Relaxed structures from a DFT study of interstitial O in amorphous In-Ga-Zn oxide (In:Ga:Zn = 4:2:3)

They can include metastable forms and reference structures, such as a clean host or a free molecule. Learned potentials proposed many of the starting structures, and made any amorphous part.

A periodic cell (Ga16In32O97Zn24, charge -2), relaxed in HSE06:
169
Lattice="12.9333 0 0 0 12.9333 0 0 0 12.9333" pbc="T T T"
Zn 3.658 1.883 0.114
O 10.652 9.965 0.074
Zn 2.935 4.73 0.284
Ga 11.049 8.166 0.342
Zn 9.949 1.429 0.414
O 2.037 0.739 0.48
Zn 8.329 9.454 0.581
O 5.203 0.827 0.748
O 0.076 8.622 0.74
Ga 6.924 1.421 0.826
O 1.451 5.784 0.842
In 11.703 11.426 1.027
O 6.977 3.185 1.175
O 10.045 12.619 1.218
O 6.667 8.399 1.333
In 3.673 10.212 1.31
Zn 5.462 4.327 1.354
O 8.898 5.641 1.35
Zn 1.782 7.656 1.407
O 3.689 8.107 1.406
O 0.054 2.365 1.534
O 3.718 3.39 1.564
O 9.812 2.637 2.005
O 11.805 4.926 1.982
Zn 1.098 0.791 2.2
Zn 7.538 6.867 2.204
O 10.749 7.738 2.174
Ga 11.552 3.122 2.288
O 5.388 10.875 2.286
O 7.343 0.465 2.398
Ga 10.383 5.978 2.438
O 8.289 10.436 2.441
Zn 5.364 12.786 2.377
O 12.927 12.233 2.452
Ga 8.778 12.255 2.462
Zn 0.685 5.353 2.581
In 8.191 3.935 2.665
O 6.519 5.336 2.747
Ga 6.633 9.553 2.832
Zn 12.582 8.682 2.873
O 11.176 10.264 2.906
O 0.942 7.205 3.224
O 2.726 9.885 3.159
In 3.223 3.19 3.573
O 7.858 8.107 3.704
Zn 3.844 8.286 3.72
In 9.695 9.064 3.725
O 1.925 1.568 3.766
O 3.791 6.265 3.944
O 11.645 2.598 4.038
O 1.48 4.325 4.015
O 9.61 5.281 3.965
O 9.751 12.705 3.998
O 4.752 0.274 4.182
O 5.145 3.278 4.217
In 12.059 11.668 4.247
O 8.022 2.762 4.44
O 5.635 9.315 4.437
Zn 6.315 1.557 4.517
In 9.852 1.779 4.49
In 5.469 5.263 4.558
Zn 0.484 2.685 4.676
O 12.886 9.641 4.698
O 10.863 7.625 4.905
In 1.973 6.367 5.008
In 1.925 10.15 5.088
In 5.438 11.321 5.127
In 2.826 0.395 5.295
O 0.999 12.189 5.255
O 7.184 12.37 5.264
Zn 6.881 8.099 5.502
O 2.914 8.295 5.525
Ga 10.273 5.983 5.56
O 9.291 9.865 5.635
O 3.485 11.377 5.788
O 6.582 6.252 5.865
Ga 12.162 8.481 5.92
In 9.169 11.888 5.918
O 3.273 2.274 6.062
O 11.283 12.31 6.065
O 0.459 7.198 6.227
O 11.49 4.882 6.386
O 6.373 1.879 6.494
O 0.128 1.992 6.521
O 9.748 2.073 6.593
Zn 7.995 2.999 6.583
O 2.004 4.939 6.711
Ga 4.767 2.582 7.13
Zn 1.691 2.985 7.135
O 9.361 6.671 7.069
In 0.103 12.801 7.113
Zn 6.691 0.075 7.283
O 4.77 4.429 7.342
O 7.135 8.853 7.288
Zn 2.746 8.394 7.439
In 9.375 8.816 7.445
O 1.542 10.029 7.399
O 5.489 11.463 7.447
In 11.451 3.053 7.486
O 11.496 9.18 7.459
O 2.178 0.211 7.685
Zn 6.462 5.557 7.65
In 0.156 5.787 7.653
O 8.487 12.45 7.766
In 3.219 11.331 7.945
O 7.697 4.134 8.068
Ga 3.255 5.078 8.173
Ga 5.891 9.827 8.2
Zn 9.524 0.939 8.394
O 2.304 6.824 8.425
O 4.825 1.335 8.518
O 4.064 9.445 8.515
Ga 9.946 5.83 8.638
O 0.104 3.974 8.661
O 2.634 3.167 8.817
O 10.141 4.006 8.914
O 11.599 6.6 8.865
In 0.031 9.78 8.872
O 12.614 11.821 8.892
O 11.219 1.548 9.123
O 5.907 6.58 9.146
In 2.853 1.167 9.48
O 9.019 9.037 9.453
O 8.181 1.676 9.758
Ga 8.123 3.638 9.829
O 8.788 6.23 9.988
In 7.375 7.799 9.968
O 6.287 9.653 9.984
O 3.375 5.299 10.075
O 3.055 11.722 10.082
In 5.852 1.577 10.316
In 1.438 4.16 10.321
Ga 2.398 7.111 10.283
O 1.575 8.968 10.287
In 11.931 12.931 10.508
O 6.362 3.597 10.564
Zn 12.071 7.238 10.569
O 11.866 9.21 10.616
O 9.93 12.155 10.575
O 1.016 0.976 10.699
In 10.932 3.131 10.661
O 6.633 12.553 10.678
In 5.358 5.413 10.808
In 3.571 9.774 10.767
O 0.89 6.223 10.861
Ga 8.396 0.137 10.976
In 9.884 10.056 11.027
O 4.016 1.318 11.195
O 3.834 7.761 11.246
O 9.158 3.968 11.421
Ga 6.414 10.854 11.393
O 12.594 3.889 11.588
O 6.79 6.802 11.786
In 1.941 12.324 11.845
O 11.377 1.503 12
Zn 0.497 9.634 11.986
O 2.245 3.34 12.067
In 8.987 5.987 12.108
O 8.075 10.689 12.078
O 12.822 11.658 12.087
O 11.297 6.571 12.285
O 5.033 10.089 12.343
O 8.215 1.102 12.514
In 0.546 2.151 12.493
O 9.218 8.021 12.549
Zn 12.883 5.536 12.619
O 2.376 10.452 12.638
O 4.707 5.488 12.871
In 5.162 7.644 12.915

A periodic cell (Ga16In32O96Zn24), relaxed in r2SCAN:
168
Lattice="12.9333 0 0 0 12.9333 0 0 0 12.9333" pbc="T T T"
O 4.713 5.599 0.008
In 5.238 7.764 0.037
O 10.42 9.7 0.059
Zn 3.589 1.95 0.152
Zn 2.917 4.777 0.267
Zn 9.926 1.379 0.415
O 2.003 0.759 0.527
Ga 11.368 8.184 0.517
O 5.178 0.892 0.677
O 0.214 8.681 0.703
Zn 8.514 9.776 0.733
Ga 6.891 1.527 0.802
O 1.405 5.817 0.801
In 11.597 11.441 0.947
O 9.788 12.449 1.021
O 6.965 3.291 1.14
O 8.849 5.656 1.3
O 6.827 8.463 1.324
Zn 5.436 4.41 1.448
In 3.525 10.261 1.411
Zn 1.916 7.575 1.462
O 0.147 2.564 1.557
O 3.701 3.462 1.552
O 3.794 8.153 1.674
O 11.75 4.979 1.866
O 9.804 2.603 1.974
O 10.535 7.745 2.101
Zn 1.056 0.878 2.229
Ga 11.536 3.149 2.249
Zn 7.542 6.884 2.268
Zn 5.284 12.847 2.312
O 7.264 0.565 2.395
Ga 10.33 5.983 2.424
O 5.263 10.894 2.448
O 12.574 12.601 2.373
Zn 0.615 5.368 2.545
O 8.252 10.527 2.521
Ga 8.693 12.359 2.487
In 8.17 3.913 2.706
O 6.531 5.368 2.836
Zn 0.215 9.119 2.829
O 11.323 10.252 2.75
Ga 6.641 9.544 2.85
O 2.02 10.113 2.882
O 0.959 7.231 3.193
In 3.21 3.3 3.583
O 7.926 8.141 3.726
In 9.835 9.052 3.692
O 1.918 1.646 3.769
Zn 4.066 7.993 3.754
O 9.58 5.264 3.946
O 9.766 12.737 3.939
O 11.621 2.715 4.029
O 1.404 4.375 4
O 3.811 6.027 4.01
O 4.73 0.291 4.137
O 5.183 3.199 4.134
In 12.021 11.771 4.183
O 5.613 9.204 4.413
Zn 6.323 1.519 4.502
In 9.892 1.797 4.54
O 8.024 2.751 4.486
Zn 0.458 2.724 4.673
In 5.542 5.118 4.707
O 12.805 9.732 4.75
O 10.872 7.575 4.915
In 1.93 6.335 4.966
In 1.891 10.187 5.033
In 5.426 11.31 5.011
O 0.971 12.245 5.187
O 7.182 12.368 5.191
In 2.826 0.435 5.262
O 2.922 8.314 5.33
Zn 6.956 8.052 5.47
Ga 10.263 5.947 5.568
O 9.37 9.872 5.572
O 3.476 11.365 5.684
O 6.651 6.225 5.926
Ga 12.161 8.472 5.903
In 9.153 11.882 5.878
O 11.238 12.422 6.024
O 3.3 2.306 6.077
O 0.539 7.274 6.262
O 11.541 4.889 6.353
O 6.358 1.85 6.511
O 0.124 2.01 6.513
O 9.732 2.085 6.632
Zn 7.973 2.981 6.626
O 2.001 4.94 6.706
Zn 1.694 3.003 7.099
O 9.348 6.623 7.098
In 0.081 12.804 7.078
Ga 4.775 2.573 7.186
O 7.156 8.828 7.242
Zn 6.682 0.049 7.265
O 4.79 4.446 7.334
Zn 2.701 8.334 7.297
O 1.549 10.008 7.311
In 9.387 8.79 7.379
O 5.483 11.443 7.384
In 11.456 3.074 7.487
O 11.496 9.168 7.454
O 2.171 0.184 7.61
Zn 6.482 5.576 7.713
In 0.175 5.805 7.652
O 8.472 12.403 7.751
In 3.24 11.291 7.866
O 7.632 4.083 8.142
Ga 5.866 9.778 8.108
Ga 3.256 5.08 8.179
Zn 9.538 0.887 8.343
O 2.323 6.825 8.426
O 4.052 9.351 8.356
O 4.795 1.316 8.578
O 0.093 3.983 8.688
Ga 9.97 5.845 8.691
O 2.636 3.189 8.805
In 0.074 9.759 8.821
O 10.148 4.026 8.901
O 11.626 6.635 8.863
O 12.592 11.801 8.866
O 11.195 1.518 9.126
O 5.994 6.53 9.271
In 2.771 1.162 9.395
O 8.981 9.11 9.369
O 8.107 1.581 9.687
Ga 7.975 3.474 9.854
O 6.11 9.616 9.945
In 7.409 7.856 10.024
O 3.087 11.649 9.989
O 3.362 5.312 10.107
O 8.984 6.419 10.133
In 1.413 4.184 10.335
Ga 2.389 7.118 10.302
O 1.612 8.968 10.253
In 5.699 1.429 10.455
In 11.958 12.915 10.513
In 10.919 3.102 10.629
Zn 12.041 7.27 10.575
O 11.905 9.239 10.615
O 0.993 0.96 10.694
O 6.236 3.477 10.66
In 3.661 9.739 10.691
O 9.911 12.171 10.659
O 6.648 12.464 10.831
In 5.338 5.399 10.901
O 0.844 6.263 10.901
In 9.968 10.088 10.879
Ga 8.386 0.2 10.963
O 3.806 1.091 11.247
O 3.829 7.75 11.323
O 9.07 3.844 11.367
Ga 6.428 10.729 11.406
O 12.539 3.919 11.615
In 2.125 12.41 11.818
O 6.953 6.835 11.896
Zn 0.619 9.706 11.916
O 8.058 10.11 11.891
O 11.375 1.485 12.032
O 2.258 3.345 12.064
In 8.911 5.787 12.126
O 12.782 11.619 12.115
O 11.113 6.715 12.322
O 5.072 10.004 12.431
O 8.178 1.19 12.485
In 0.523 2.159 12.512
Zn 12.766 5.558 12.633
O 2.439 10.492 12.575
